Relaxed point defects in In3GeCdN5 (P21)

Each is one defect in a periodic cell, named by the atoms that it adds and removes. Nearby atoms may have rearranged, and its site needn't be the most stable one. Unless it was free, the lattice is the bulk crystal's, which may come from another functional.

Cd in place of one Ge atom (Cd9Ge7In24N40, charge -1, atomic moments summing to 0.8 μB), relaxed in r2SCAN:
80
Lattice="2.9847 -5.6122 8.7427 -2.9847 -5.6122 -8.7427 11.9004 0 0.0135" pbc="T T T"
N 4.007 -6.275 -7.08
N -2.222 -6.143 -7.014
Cd 1.93 -5.6 -6.954
Ge 7.89 -5.601 -6.969
N 7.033 -6.247 -5.393
In -1.066 -5.593 -5.252
In 4.923 -5.586 -5.303
N 0.91 -6.345 -5.155
N -1.022 -3.455 -5.194
N 4.941 -3.458 -5.208
N 3.976 -6.255 -3.531
N 9.877 -6.262 -3.469
In 1.95 -5.629 -3.466
In 7.893 -5.612 -3.487
In 4.005 -8.386 -3.432
In 9.953 -8.385 -3.419
In 4.017 -2.797 -3.43
In 9.958 -2.792 -3.408
N 1.919 -9.071 -3.308
N 7.847 -9.05 -3.342
N 1.911 -3.436 -3.323
N 7.854 -3.435 -3.348
Ge 6.989 -8.406 -1.765
N 7.055 -6.538 -1.758
Ge 1.036 -2.801 -1.76
Ge 6.996 -2.793 -1.771
N 5.199 -8.953 -1.709
N 11.16 -8.955 -1.702
Ge 1.056 -8.41 -1.747
N 1.133 -6.546 -1.711
Cd 4.982 -5.627 -1.663
Cd 10.958 -5.632 -1.654
N 5.221 -3.378 -1.722
N 11.15 -3.368 -1.696
N 1.976 -9.08 -0.263
N 7.951 -9.069 -0.302
N 1.938 -3.478 -0.27
N 7.945 -3.469 -0.309
In 4.016 -8.376 0.013
In 9.983 -8.41 0.015
In 1.91 -5.609 0.026
In 7.885 -5.606 -0.025
In 3.997 -2.848 -0.01
In 9.974 -2.803 0.017
N 3.884 -0.754 0.027
N 9.917 -6.268 0.298
N 3.954 -6.215 0.282
N 10.007 -0.66 0.262
Cd 0.965 -8.443 1.68
Cd 6.949 -8.393 1.658
N 0.723 -6.176 1.728
N 6.697 -6.109 1.692
Cd 6.898 -2.858 1.661
Cd 0.953 -2.798 1.681
N 10.771 -9.342 1.773
N 4.865 -9.056 1.791
Ge 4.893 -5.591 1.775
Ge 10.845 -5.599 1.777
N 4.808 -3.716 1.783
N 10.765 -3.728 1.778
N 9.981 -6.244 3.344
N 4.029 -6.189 3.367
In 1.918 -5.604 3.442
In 7.878 -5.594 3.42
In 3.97 -8.385 3.534
In 9.929 -8.426 3.507
N 1.92 -3.49 3.541
N 7.914 -3.469 3.546
In 3.937 -2.844 3.549
In 9.914 -2.81 3.51
N 6.974 -6.284 5.181
N 12.901 -6.278 5.228
In 10.903 -5.616 5.226
In 4.979 -5.627 5.253
N 4.081 -6.544 6.955
N 10.077 -6.534 6.958
Cd 7.998 -5.611 7.036
Cd 13.941 -5.601 7.052
In 4.902 -5.625 8.721
In 10.953 -5.61 8.685

Cd in place of one In atom (Cd9Ge8In23N40, charge -1), relaxed in r2SCAN:
80
Lattice="2.9847 -5.6122 8.7427 -2.9847 -5.6122 -8.7427 11.9004 0 0.0135" pbc="T T T"
N -2.245 -6.154 -7.048
N 3.703 -6.159 -7.029
Ge 1.919 -5.598 -6.977
Ge 7.853 -5.612 -6.989
N 6.96 -6.277 -5.48
N 1.058 -6.24 -5.405
In -1.069 -5.595 -5.303
In 4.909 -5.596 -5.306
N -1.019 -3.458 -5.218
N 4.925 -3.461 -5.211
N 3.976 -6.262 -3.527
N 10.001 -6.28 -3.509
In 1.969 -5.625 -3.508
Cd 7.897 -5.598 -3.511
In 4.018 -8.393 -3.424
In 9.957 -8.379 -3.422
In 4.021 -2.793 -3.428
In 9.957 -2.797 -3.42
N 7.853 -9.064 -3.322
N 1.907 -9.048 -3.342
N 1.909 -3.439 -3.342
N 7.859 -3.332 -3.334
Ge 1.047 -8.404 -1.763
N 1.147 -6.535 -1.759
Ge 1.048 -2.793 -1.766
Ge 7.002 -2.771 -1.762
N 5.195 -8.977 -1.697
N 11.161 -8.965 -1.695
Ge 6.992 -8.41 -1.74
N 7.052 -6.567 -1.695
Cd 5.024 -5.62 -1.675
Cd 10.946 -5.622 -1.66
N 5.207 -3.342 -1.697
N 11.161 -3.348 -1.693
N 1.98 -9.072 -0.282
N 7.93 -9.088 -0.261
N 1.98 -3.456 -0.282
N 7.922 -3.452 -0.272
In 4.019 -8.406 0.013
In 9.965 -8.415 0.016
In 1.937 -5.605 -0.007
In 7.883 -5.609 -0.014
In 4.022 -2.803 0.016
In 9.965 -2.805 0.021
In 7.889 -0.002 0.007
N 9.934 -0.655 0.246
N 3.973 -6.261 0.293
N 9.925 -6.267 0.297
N 3.967 -0.656 0.289
Cd 0.942 -8.43 1.668
Cd 6.905 -8.416 1.672
N 0.744 -6.158 1.703
N 6.697 -6.147 1.725
Cd 0.946 -2.809 1.671
Cd 6.907 -2.815 1.683
N 4.821 -9.337 1.769
N 10.765 -9.346 1.768
Ge 4.907 -5.596 1.773
Ge 10.852 -5.599 1.777
N 4.818 -3.724 1.779
N 10.769 -3.729 1.78
N 4.043 -6.246 3.346
N 9.994 -6.246 3.349
In 1.932 -5.597 3.43
In 7.894 -5.592 3.444
In 3.971 -8.43 3.507
In 9.928 -8.443 3.521
N 1.958 -3.472 3.528
N 7.917 -3.465 3.546
In 3.958 -2.809 3.51
In 9.929 -2.803 3.527
N 6.969 -6.273 5.217
N 12.926 -6.27 5.218
In 4.967 -5.619 5.234
In 10.914 -5.632 5.251
N 4.126 -6.533 6.971
N 10.05 -6.508 6.999
Cd 7.974 -5.62 7.082
Cd 13.942 -5.615 7.065
In 4.916 -5.607 8.733

Ge in place of one N atom (Cd8Ge9In24N39, charge +1, atomic moments summing to 1.3 μB), loosely relaxed in r2SCAN:
80
Lattice="2.9847 -5.6122 8.7427 -2.9847 -5.6122 -8.7427 11.9004 0 0.0135" pbc="T T T"
N -2.271 -6.25 -7.1
N 3.734 -6.162 -7.024
Ge 1.949 -5.602 -6.975
Ge 7.87 -5.599 -6.96
N 1.12 -6.32 -5.411
N 7.03 -6.213 -5.372
In -1.057 -6.253 -5.331
In 4.911 -5.584 -5.296
Ge -1.256 -3.615 -5.275
N 4.957 -3.46 -5.201
N 3.984 -6.25 -3.522
In 1.976 -5.604 -3.53
In 7.973 -5.587 -3.482
In 4.035 -8.377 -3.418
N 9.912 -6.403 -3.443
N 1.907 -3.419 -3.359
In 4.037 -2.792 -3.426
N 1.944 -9.069 -3.35
N 7.82 -9.061 -3.331
In 9.93 -8.542 -3.338
N 7.767 -3.42 -3.258
In 9.797 -2.628 -3.155
Ge 1.065 -8.398 -1.818
Ge 6.989 -8.385 -1.759
N 1.128 -6.526 -1.793
N 7.083 -6.518 -1.765
Ge 1.04 -2.773 -1.785
N 5.211 -8.955 -1.702
N 11.191 -8.982 -1.66
Cd 5.01 -5.613 -1.668
Cd 10.954 -5.592 -1.679
N 5.155 -3.348 -1.667
Ge 6.926 -2.784 -1.701
N 11.141 -3.319 -1.622
N 2.016 -9.072 -0.355
N 7.939 -9.065 -0.3
N 1.987 -3.465 -0.33
N 7.908 -3.457 -0.256
In 1.987 -5.596 -0.071
In 1.943 -11.201 0.002
In 7.877 -11.2 0.004
In 4.049 -8.424 0.02
In 9.938 -8.388 0.001
In 7.883 -5.602 -0.008
In 3.995 -2.766 0.019
In 9.924 -2.788 0.094
N 3.99 -6.283 0.284
N 9.934 -6.249 0.289
N 3.973 -0.631 0.297
N 9.906 -0.644 0.312
Cd 0.823 -8.241 1.32
Cd 0.903 -2.943 1.557
N 4.932 -9.343 1.734
Cd 6.976 -8.413 1.669
N 6.712 -6.156 1.711
N 0.759 -6.043 1.683
Ge 4.931 -5.586 1.739
N 4.841 -3.726 1.72
Cd 6.915 -2.801 1.688
N 10.771 -9.331 1.756
Ge 10.831 -5.582 1.784
N 10.73 -3.721 1.821
N 9.995 -6.261 3.348
N 4.068 -6.165 3.343
In 4.117 -8.354 3.434
In 7.889 -5.586 3.437
In 1.955 -5.534 3.428
In 9.954 -8.442 3.531
N 7.914 -3.457 3.547
N 1.984 -3.311 3.511
In 4.089 -2.9 3.499
In 9.909 -2.776 3.544
N 7 -6.276 5.22
In 10.84 -5.608 5.246
N 12.908 -6.127 5.253
In 5.003 -5.631 5.257
N 4.128 -6.522 6.977
N 10.061 -6.529 7.005
Cd 7.979 -5.603 7.086
Cd 13.973 -5.614 7.161

Ge in place of one N atom (Cd8Ge9In24N39, charge +3), loosely relaxed in r2SCAN:
80
Lattice="2.9847 -5.6122 8.7427 -2.9847 -5.6122 -8.7427 11.9004 0 0.0135" pbc="T T T"
N 3.697 -6.16 -7.033
Ge 1.913 -5.605 -6.979
N -2.215 -5.773 -6.874
Ge 7.741 -5.664 -6.926
Ge 9.568 -4.09 -5.75
N 1.124 -6.326 -5.404
In -0.984 -6.519 -5.254
N 6.96 -6.279 -5.35
In 4.847 -5.625 -5.28
N 4.873 -3.5 -5.206
N 3.95 -6.252 -3.483
In 1.95 -5.596 -3.53
In 7.933 -5.605 -3.488
In 4.045 -8.38 -3.383
N 9.904 -6.358 -3.432
N 1.753 -3.401 -3.43
In 3.939 -2.809 -3.445
N 1.953 -9.086 -3.318
N 7.742 -3.423 -3.27
In 9.794 -2.745 -3.296
In 9.916 -8.498 -3.236
Ge 1.068 -8.394 -1.797
N 1.095 -6.522 -1.805
N 7.096 -6.538 -1.758
Ge 0.977 -2.747 -1.816
N 5.277 -9 -1.711
Ge 7.047 -8.405 -1.728
Cd 5.031 -5.608 -1.665
N 5.125 -3.346 -1.7
N 11.088 -3.331 -1.717
Ge 6.908 -2.787 -1.699
N 11.202 -9.001 -1.61
Cd 10.935 -5.615 -1.636
N 2.06 -9.039 -0.361
N 1.954 -3.403 -0.364
N 7.879 -3.486 -0.26
N 8.013 -9.053 -0.243
In 2.01 -5.529 -0.166
In 1.936 -11.155 -0.009
In 7.852 -11.19 0.01
In 4.124 -8.434 -0.035
In 7.878 -5.636 0.011
In 3.993 -2.751 0.001
In 9.887 -2.812 0.037
In 10.059 -8.397 0.109
N 3.964 -6.3 0.281
N 9.941 -6.262 0.319
N 9.916 -0.652 0.293
N 3.938 -0.631 0.297
Cd 1.483 -7.923 1.448
Cd 0.931 -3.099 1.576
Cd 6.897 -8.426 1.68
N 6.682 -6.175 1.717
N 0.798 -5.859 1.674
Ge 4.904 -5.607 1.738
N 4.811 -3.746 1.699
Cd 6.902 -2.81 1.67
N 4.813 -9.347 1.78
Ge 10.83 -5.561 1.792
N 10.719 -3.682 1.796
N 10.877 -9.347 1.957
N 4.018 -6.172 3.349
In 3.863 -8.374 3.4
N 9.974 -6.219 3.356
In 7.841 -5.574 3.444
In 1.963 -5.445 3.466
In 4.19 -2.928 3.513
In 9.799 -8.372 3.602
N 7.871 -3.451 3.553
N 2.008 -3.218 3.565
In 9.883 -2.838 3.568
N 6.968 -6.3 5.221
N 12.912 -6.258 5.181
In 4.978 -5.65 5.265
In 10.861 -5.64 5.262
N 10.838 -3.48 5.429
N 4.084 -6.501 7.008
N 10.063 -6.536 7.019
Cd 7.972 -5.64 7.07
Cd 13.92 -5.63 7.095

Ge in place of one N atom (Cd8Ge9In24N39, charge +5), loosely relaxed in r2SCAN:
80
Lattice="2.9847 -5.6122 8.7427 -2.9847 -5.6122 -8.7427 11.9004 0 0.0135" pbc="T T T"
N 3.704 -6.148 -7.029
Ge 1.923 -5.613 -6.959
N -2.229 -5.772 -6.878
Ge 7.706 -5.713 -6.933
Ge 9.628 -4.029 -6.066
N 1.15 -6.326 -5.383
In -0.948 -6.488 -5.268
N 6.957 -6.289 -5.343
In 4.846 -5.623 -5.274
N 4.883 -3.494 -5.212
N 3.977 -6.253 -3.468
N 9.917 -6.246 -3.478
In 1.975 -5.627 -3.5
In 7.901 -5.638 -3.472
In 4.072 -8.376 -3.381
In 4.035 -2.822 -3.394
N 1.97 -9.075 -3.31
N 7.864 -9.075 -3.306
In 9.909 -8.429 -3.253
N 1.857 -3.433 -3.344
N 7.843 -3.447 -3.34
In 9.865 -2.716 -3.272
Ge 1.063 -8.401 -1.819
Ge 1.017 -2.727 -1.79
N 5.264 -9.003 -1.686
Ge 7.037 -8.419 -1.719
N 7.122 -6.556 -1.731
N 1.124 -6.526 -1.745
Cd 5.064 -5.633 -1.651
N 5.215 -3.377 -1.692
N 11.146 -3.344 -1.713
Ge 6.993 -2.811 -1.731
N 11.187 -8.966 -1.617
Cd 10.955 -5.616 -1.628
N 2.025 -9.088 -0.334
N 7.932 -3.494 -0.275
N 2.004 -3.324 -0.321
N 7.985 -9.092 -0.237
In 2.099 -5.423 -0.189
In 4.1 -8.428 -0.019
In 7.9 -5.635 0.025
In 9.931 -2.82 0.026
In 4.081 -2.741 0.002
In 7.85 -0.007 -0.004
In 9.988 -8.409 0.086
N 3.977 -6.3 0.291
N 9.968 -6.278 0.331
N 9.918 -0.664 0.269
N 3.977 -0.626 0.3
Cd 1.178 -7.751 1.059
Cd 0.946 -3.101 1.608
Cd 6.912 -8.444 1.658
N 6.698 -6.196 1.724
N 0.802 -5.815 1.704
Ge 4.933 -5.604 1.733
N 4.84 -3.749 1.712
Cd 6.938 -2.809 1.661
N 4.733 -9.352 1.804
Ge 10.816 -5.541 1.81
N 10.732 -3.672 1.803
N 10.874 -9.386 1.957
N 4.047 -6.183 3.358
N 9.981 -6.211 3.366
In 4.254 -8.302 3.51
In 7.846 -5.582 3.454
In 2 -5.438 3.483
In 4.212 -2.92 3.513
In 9.808 -8.354 3.596
N 7.869 -3.462 3.553
N 2.03 -3.202 3.583
In 9.877 -2.85 3.574
N 6.985 -6.317 5.234
N 12.943 -6.252 5.175
In 5.018 -5.622 5.293
In 10.896 -5.624 5.25
N 10.102 -6.561 6.981
N 4.079 -6.484 7.001
Cd 8.02 -5.64 7.062
Cd 13.923 -5.602 7.089
In 4.961 -5.617 8.721

Ge in place of one N atom (Cd8Ge9In24N39, charge -1), loosely relaxed in r2SCAN:
80
Lattice="2.9847 -5.6122 8.7427 -2.9847 -5.6122 -8.7427 11.9004 0 0.0135" pbc="T T T"
In -1.084 -5.609 -8.707
N -2.317 -6.295 -7.087
N 3.723 -6.161 -7.018
Ge 1.93 -5.609 -6.957
Ge 7.836 -5.622 -6.982
N 1.088 -6.34 -5.409
N 7 -6.22 -5.373
In -1.071 -5.847 -5.322
In 4.902 -5.561 -5.292
N 4.968 -3.438 -5.18
N 9.911 -6.445 -3.494
N 3.973 -6.256 -3.529
In 1.96 -5.619 -3.534
In 7.979 -5.607 -3.487
In 9.931 -8.573 -3.426
In 3.987 -8.383 -3.42
In 4.05 -2.782 -3.401
N 7.782 -9.059 -3.332
N 1.97 -3.445 -3.287
N 7.783 -3.437 -3.25
In 9.865 -2.641 -3.183
Ge 1.041 -8.401 -1.831
Ge 6.944 -8.387 -1.767
N 1.122 -6.529 -1.789
N 7.056 -6.518 -1.771
N 11.161 -8.966 -1.683
N 5.157 -8.931 -1.685
Cd 4.973 -5.627 -1.658
Cd 10.928 -5.618 -1.712
N 5.157 -3.362 -1.65
Ge 1.047 -2.79 -1.748
Ge 6.928 -2.793 -1.705
N 11.159 -3.353 -1.588
N 1.998 -9.107 -0.401
N 7.882 -9.073 -0.309
N 1.978 -3.45 -0.273
N 7.897 -3.452 -0.246
In 7.859 -11.212 -0.004
In 9.883 -8.386 -0.041
In 1.948 -5.584 -0.049
In 7.853 -5.594 -0.013
In 3.987 -2.769 0.032
In 3.993 -8.432 0.073
In 9.931 -2.807 0.088
N 3.964 -6.281 0.3
N 9.889 -6.248 0.273
N 9.869 -0.679 0.297
N 3.956 -0.629 0.306
Cd 0.736 -8.293 1.274
N 0.7 -6.049 1.637
N 10.635 -9.374 1.694
Cd 6.968 -8.421 1.683
N 6.699 -6.159 1.709
N 4.836 -3.725 1.73
Cd 0.901 -2.93 1.664
Cd 6.896 -2.801 1.704
N 4.928 -9.35 1.766
Ge 4.914 -5.588 1.759
Ge 10.802 -5.581 1.77
N 10.688 -3.725 1.835
N 9.978 -6.274 3.344
Ge 1.752 -8.986 3.373
N 4.099 -6.182 3.359
In 1.917 -5.727 3.427
In 7.876 -5.606 3.443
In 9.999 -8.463 3.518
In 4.129 -8.386 3.53
N 1.958 -3.55 3.507
In 3.964 -2.9 3.477
In 9.874 -2.78 3.548
N 7.884 -3.476 3.561
N 6.979 -6.264 5.235
N 12.865 -6.096 5.322
In 4.974 -5.614 5.264
In 10.82 -5.615 5.255
N 4.882 -3.439 5.359
N 4.118 -6.533 6.985
N 10.008 -6.533 7.007
Cd 7.945 -5.581 7.105
Cd 13.962 -5.602 7.173

Ge in place of one N atom (Cd8Ge9In24N39, charge +2, atomic moments summing to 0.7 μB), loosely relaxed in r2SCAN:
80
Lattice="2.9847 -5.6122 8.7427 -2.9847 -5.6122 -8.7427 11.9004 0 0.0135" pbc="T T T"
N -2.246 -6.299 -7.135
N 3.711 -6.142 -7.019
Ge 1.921 -5.598 -6.972
Ge 7.902 -5.662 -6.928
Ge 9.861 -3.978 -5.482
N 1.112 -6.32 -5.412
N 7.042 -6.231 -5.351
In -1.031 -6.451 -5.34
In 4.912 -5.615 -5.292
N 4.957 -3.488 -5.222
N 3.973 -6.244 -3.511
In 1.963 -5.599 -3.546
In 8.004 -5.582 -3.469
In 3.964 -2.808 -3.477
In 4.056 -8.374 -3.385
N 9.958 -6.385 -3.43
N 1.778 -3.409 -3.449
N 7.861 -9.053 -3.305
In 9.956 -8.526 -3.27
N 7.807 -3.395 -3.248
In 9.863 -2.584 -3.232
Ge 1.089 -8.403 -1.818
N 1.134 -6.531 -1.801
N 7.115 -6.51 -1.754
Ge 1.02 -2.763 -1.821
N 5.282 -8.975 -1.695
Ge 7.053 -8.376 -1.722
Cd 5.042 -5.6 -1.682
N 5.153 -3.335 -1.72
N 11.119 -3.308 -1.663
Ge 6.936 -2.771 -1.696
N 11.219 -8.98 -1.6
Cd 10.964 -5.597 -1.642
N 2.074 -9.088 -0.381
N 2.005 -3.441 -0.386
N 8.005 -9.032 -0.228
N 7.895 -3.456 -0.24
In 2.03 -5.551 -0.135
In 7.861 -11.173 0.022
In 4.11 -8.432 -0.007
In 7.895 -5.61 0.016
In 4.022 -2.763 -0.003
In 10.05 -8.403 0.109
In 9.903 -2.757 0.068
N 4.001 -6.293 0.26
N 9.952 -6.266 0.316
N 3.979 -0.635 0.285
N 9.909 -0.586 0.334
Cd 1.176 -8.037 1.29
Cd 0.91 -2.992 1.519
Cd 6.888 -8.415 1.711
N 6.701 -6.161 1.724
N 0.788 -5.937 1.676
Ge 4.915 -5.611 1.736
N 4.832 -3.747 1.709
Cd 6.91 -2.795 1.697
N 4.811 -9.338 1.803
Ge 10.834 -5.557 1.792
N 10.719 -3.696 1.803
N 11.084 -9.337 1.972
N 4.007 -6.194 3.322
In 3.759 -8.4 3.404
N 10 -6.229 3.361
In 7.878 -5.568 3.442
In 1.956 -5.436 3.432
N 2.006 -3.236 3.535
In 4.151 -2.903 3.501
In 9.9 -8.394 3.595
N 7.914 -3.44 3.562
In 9.922 -2.795 3.567
N 6.985 -6.294 5.209
N 12.924 -6.093 5.233
In 4.984 -5.662 5.218
In 10.851 -5.598 5.27
N 4.949 -3.477 5.399
N 4.112 -6.518 6.955
N 10.074 -6.517 7.024
Cd 7.979 -5.623 7.064
Cd 13.969 -5.609 7.159
In 4.941 -5.604 8.71

Ge in place of one N atom (Cd8Ge9In24N39, charge +4, atomic moments summing to 0.6 μB), loosely relaxed in r2SCAN:
80
Lattice="2.9847 -5.6122 8.7427 -2.9847 -5.6122 -8.7427 11.9004 0 0.0135" pbc="T T T"
N 3.702 -6.149 -7.028
Ge 1.918 -5.61 -6.968
N -2.207 -5.75 -6.869
Ge 7.741 -5.683 -6.911
Ge 9.65 -3.991 -5.963
N 1.129 -6.313 -5.395
N 6.968 -6.29 -5.336
In 4.858 -5.624 -5.276
In -0.98 -6.483 -5.247
N 4.875 -3.495 -5.206
N 3.973 -6.254 -3.475
In 1.972 -5.617 -3.521
In 7.919 -5.628 -3.473
In 4.066 -8.381 -3.387
N 9.91 -6.312 -3.434
N 1.829 -3.422 -3.367
In 4.012 -2.812 -3.405
N 1.966 -9.071 -3.337
N 7.796 -3.443 -3.3
In 9.855 -2.784 -3.341
In 9.922 -8.465 -3.233
Ge 1.075 -8.395 -1.824
N 1.115 -6.52 -1.785
Ge 0.998 -2.725 -1.798
N 5.285 -9.006 -1.706
Ge 7.056 -8.418 -1.724
N 7.112 -6.553 -1.736
Cd 5.057 -5.62 -1.659
N 5.184 -3.362 -1.686
N 11.123 -3.331 -1.719
Ge 6.967 -2.804 -1.712
N 11.209 -8.992 -1.61
Cd 10.953 -5.611 -1.62
N 2.079 -9.066 -0.396
N 7.916 -3.493 -0.261
N 1.987 -3.345 -0.34
N 8.014 -9.075 -0.238
In 2.062 -5.452 -0.199
In 1.957 -11.181 -0.012
In 7.865 -11.214 0.009
In 4.129 -8.426 -0.044
In 7.902 -5.638 0.02
In 9.919 -2.807 0.026
In 4.044 -2.735 0.002
In 10.045 -8.413 0.109
N 3.969 -6.298 0.286
N 9.963 -6.277 0.329
N 9.932 -0.652 0.294
N 3.962 -0.619 0.296
Cd 1.353 -7.804 1.192
Cd 0.941 -3.101 1.597
Cd 6.924 -8.435 1.66
N 6.692 -6.186 1.722
N 0.815 -5.805 1.673
Ge 4.923 -5.6 1.729
N 4.829 -3.744 1.705
Cd 6.928 -2.808 1.667
N 4.769 -9.345 1.787
Ge 10.832 -5.55 1.799
N 10.726 -3.677 1.796
N 10.866 -9.371 1.976
N 4.034 -6.181 3.35
N 9.989 -6.218 3.362
In 7.856 -5.579 3.448
In 4.187 -8.312 3.48
In 1.976 -5.44 3.478
In 4.191 -2.911 3.503
In 9.809 -8.369 3.606
N 7.881 -3.458 3.551
N 2.018 -3.208 3.577
In 9.892 -2.851 3.574
N 6.982 -6.306 5.226
N 12.94 -6.288 5.171
In 5.007 -5.622 5.284
In 10.898 -5.645 5.258
N 10.856 -3.482 5.436
N 10.094 -6.552 7.004
N 4.089 -6.483 7.003
Cd 8.01 -5.641 7.066
Cd 13.919 -5.63 7.084

Ge in place of one Cd atom (Cd7Ge9In24N40, charge +2), loosely relaxed in r2SCAN:
80
Lattice="2.9847 -5.6122 8.7427 -2.9847 -5.6122 -8.7427 11.9004 0 0.0135" pbc="T T T"
N 3.713 -6.166 -7.029
N -2.223 -6.148 -6.977
Ge 1.916 -5.613 -6.978
Ge 7.875 -5.613 -6.958
N 1.057 -6.272 -5.393
N 7.051 -6.25 -5.354
In -1.014 -5.602 -5.262
In 4.894 -5.624 -5.279
N -1.012 -3.487 -5.189
N 4.927 -3.493 -5.203
N 3.948 -6.299 -3.492
In 1.97 -5.628 -3.522
In 7.947 -5.614 -3.466
N 7.871 -9.058 -3.351
In 4.016 -8.433 -3.425
In 9.959 -8.415 -3.395
N 1.911 -3.461 -3.352
In 4.021 -2.788 -3.436
In 9.956 -2.812 -3.425
N 1.883 -9.035 -3.319
N 7.863 -3.446 -3.348
N 10.082 -6.184 -3.232
Ge 0.988 -8.424 -1.763
Ge 6.996 -8.43 -1.767
N 7.09 -6.557 -1.778
N 0.863 -6.448 -1.758
Ge 1.073 -2.882 -1.765
Ge 6.994 -2.795 -1.774
N 5.213 -8.989 -1.709
N 11.128 -8.999 -1.696
Cd 5.012 -5.624 -1.671
Ge 11.005 -5.639 -1.667
N 11.174 -3.682 -1.697
N 5.208 -3.357 -1.71
N 7.934 -9.077 -0.279
N 1.952 -9.049 -0.295
N 1.988 -3.495 -0.273
N 7.93 -3.472 -0.298
In 4.025 -8.45 0.004
In 9.962 -8.439 0.003
N 10.101 -6.177 0.008
In 1.965 -5.626 0.009
In 7.885 -5.613 -0.046
In 4.029 -2.805 0.009
In 9.955 -2.838 0.015
In 1.915 -0.012 -0.007
In 7.884 -0.013 -0.011
N 3.98 -6.3 0.265
N 3.957 -0.659 0.283
N 9.934 -0.7 0.305
Cd 0.959 -8.451 1.693
Cd 6.895 -8.455 1.681
N 0.778 -6.173 1.703
N 6.721 -6.174 1.675
Ge 4.916 -5.616 1.746
Ge 10.916 -5.582 1.708
Cd 0.968 -2.806 1.663
Cd 6.9 -2.823 1.664
N 4.81 -9.356 1.773
N 10.768 -9.347 1.754
N 4.821 -3.747 1.76
N 10.79 -3.729 1.753
N 9.986 -6.267 3.224
N 4.052 -6.243 3.336
In 1.949 -5.582 3.442
In 7.872 -5.596 3.422
In 9.912 -8.453 3.494
In 3.976 -8.425 3.497
N 7.917 -3.466 3.528
N 1.951 -3.433 3.55
In 3.983 -2.841 3.496
In 9.924 -2.832 3.5
N 6.952 -6.265 5.209
N 12.923 -6.302 5.221
In 10.907 -5.644 5.19
In 4.937 -5.645 5.265
N 4.047 -6.618 6.994
N 10.078 -6.536 6.951
Cd 7.987 -5.643 7.075
Cd 13.898 -5.64 7.093

Ge in place of one In atom (Cd8Ge9In23N40, charge +1), relaxed in r2SCAN:
80
Lattice="2.9847 -5.6122 8.7427 -2.9847 -5.6122 -8.7427 11.9004 0 0.0135" pbc="T T T"
In 4.913 -5.622 -8.707
N 3.652 -6.158 -6.993
Ge 1.861 -5.577 -6.993
N -2.114 -6.07 -6.852
Ge 7.907 -5.577 -6.907
N 0.821 -6.167 -5.414
N 7.012 -6.25 -5.374
In 4.89 -5.589 -5.295
Ge -1.063 -5.548 -5.303
N -1.019 -3.674 -5.213
N 4.926 -3.459 -5.209
N 10.038 -6.198 -3.724
In 9.981 -8.371 -3.461
N 3.929 -6.263 -3.541
In 1.927 -5.608 -3.506
In 7.963 -5.61 -3.524
N 1.888 -9.039 -3.359
In 4.005 -8.399 -3.441
In 4.009 -2.783 -3.43
In 9.971 -2.831 -3.431
N 7.892 -9.042 -3.34
N 1.889 -3.425 -3.345
N 7.867 -3.441 -3.337
Ge 1.035 -8.403 -1.772
Ge 7.019 -8.411 -1.763
N 1.112 -6.531 -1.768
N 7.143 -6.533 -1.788
Ge 1.037 -2.786 -1.759
Ge 7.007 -2.791 -1.755
N 5.219 -8.944 -1.718
N 11.132 -8.936 -1.716
Cd 5.018 -5.628 -1.697
Cd 10.946 -5.625 -1.687
N 5.216 -3.353 -1.712
N 11.15 -3.361 -1.702
N 1.97 -9.073 -0.292
N 7.929 -9.086 -0.268
N 1.967 -3.448 -0.276
N 7.931 -3.448 -0.266
In 1.952 -11.217 0.011
In 4.015 -8.395 -0.014
In 9.966 -8.42 0.03
In 1.932 -5.602 -0.017
In 7.883 -5.599 0.003
In 4.022 -2.816 0.003
In 9.976 -2.805 0.024
N 9.93 -6.262 0.271
N 3.978 -6.25 0.266
N 3.975 -0.663 0.263
N 9.994 -0.648 0.335
Cd 0.968 -8.44 1.673
Cd 6.89 -8.424 1.673
N 0.752 -6.185 1.699
N 6.688 -6.153 1.711
Cd 0.968 -2.786 1.674
Cd 6.888 -2.818 1.683
N 4.795 -9.325 1.755
N 10.79 -9.327 1.794
Ge 4.894 -5.602 1.767
Ge 10.865 -5.603 1.764
N 4.802 -3.724 1.784
N 10.8 -3.725 1.773
N 4.026 -6.275 3.341
N 9.996 -6.232 3.347
In 1.934 -5.591 3.415
In 7.879 -5.593 3.441
In 3.957 -8.451 3.5
In 9.913 -8.412 3.52
N 1.949 -3.482 3.516
N 7.92 -3.461 3.534
In 3.93 -2.799 3.5
In 9.927 -2.832 3.509
N 6.959 -6.261 5.223
N 12.944 -6.323 5.196
In 4.949 -5.624 5.245
In 10.944 -5.626 5.243
N 4.101 -6.522 7.009
N 10.098 -6.527 6.995
Cd 8.007 -5.612 7.068
Cd 13.917 -5.609 7.068
